Relaxed point defects in TaNbC2 (R-3m)

Each is one defect in a periodic cell, named by the atoms that it adds and removes. Nearby atoms may have rearranged, and its site needn't be the most stable one. Unless it was free, the lattice is the bulk crystal's, which may come from another functional.

One C vacancy (C29Nb15Ta15), relaxed in r2SCAN:
59
Lattice="-4.743 -8.215 0 4.743 -6.3895 -5.167 7.9049 0.9128 5.167" pbc="T T T"
Ta 3.169 -9.114 -5.162
Ta 4.749 -6.395 -5.103
C 1.579 -13.69 -3.892
C 3.172 -10.96 -3.895
C 4.743 -8.218 -3.897
Nb 3.109 -12.805 -2.562
Nb 1.593 -10.051 -2.567
Nb -1.576 -10.039 -2.585
Nb 4.753 -9.988 -2.578
Nb -0.004 -7.302 -2.581
Nb 3.109 -7.325 -2.614
Nb 6.369 -7.333 -2.623
Nb 1.613 -4.585 -2.579
Nb 4.746 -4.515 -2.619
C 1.569 -11.869 -1.26
C 4.742 -11.866 -1.283
C -3.169 -9.117 -1.271
C 0.002 -9.127 -1.254
C 3.174 -9.126 -1.274
C 6.33 -9.128 -1.259
C -1.586 -6.392 -1.269
C 1.581 -6.382 -1.272
C 7.904 -6.394 -1.261
C -0.003 -3.651 -1.278
C 3.153 -3.652 -1.274
Ta 6.323 -10.957 -0.003
Ta 3.148 -10.945 -0.018
Ta 4.742 -8.265 0.048
Ta -1.591 -8.203 0.007
Ta 1.623 -8.199 -0.017
Ta 7.881 -8.2 -0.004
Ta -3.167 -5.49 0
Ta 0.012 -5.486 0.001
Ta 6.379 -5.454 0.039
Ta 9.491 -5.479 -0.001
Ta 4.735 -2.772 -0.003
Ta 1.58 -2.741 -0.003
Ta 3.117 -5.446 0.051
C 4.739 -10.036 1.261
C 7.91 -10.049 1.279
C -0.002 -7.302 1.272
C 3.165 -7.301 1.26
C 6.324 -7.304 1.272
C 9.494 -7.306 1.279
C 1.581 -4.567 1.268
C 4.741 -4.564 1.266
C 7.898 -4.56 1.263
C 11.064 -4.561 1.267
C 3.158 -1.819 1.269
C 6.313 -1.818 1.27
Nb 4.731 -6.385 2.53
Nb 3.163 -9.105 2.579
Nb 1.6 -6.41 2.575
Nb 6.309 -3.668 2.577
Nb 3.165 -3.638 2.582
Nb 4.72 -0.904 2.587
C 3.168 -5.487 3.901
C 4.745 -2.739 3.907
C 6.329 0.002 3.899
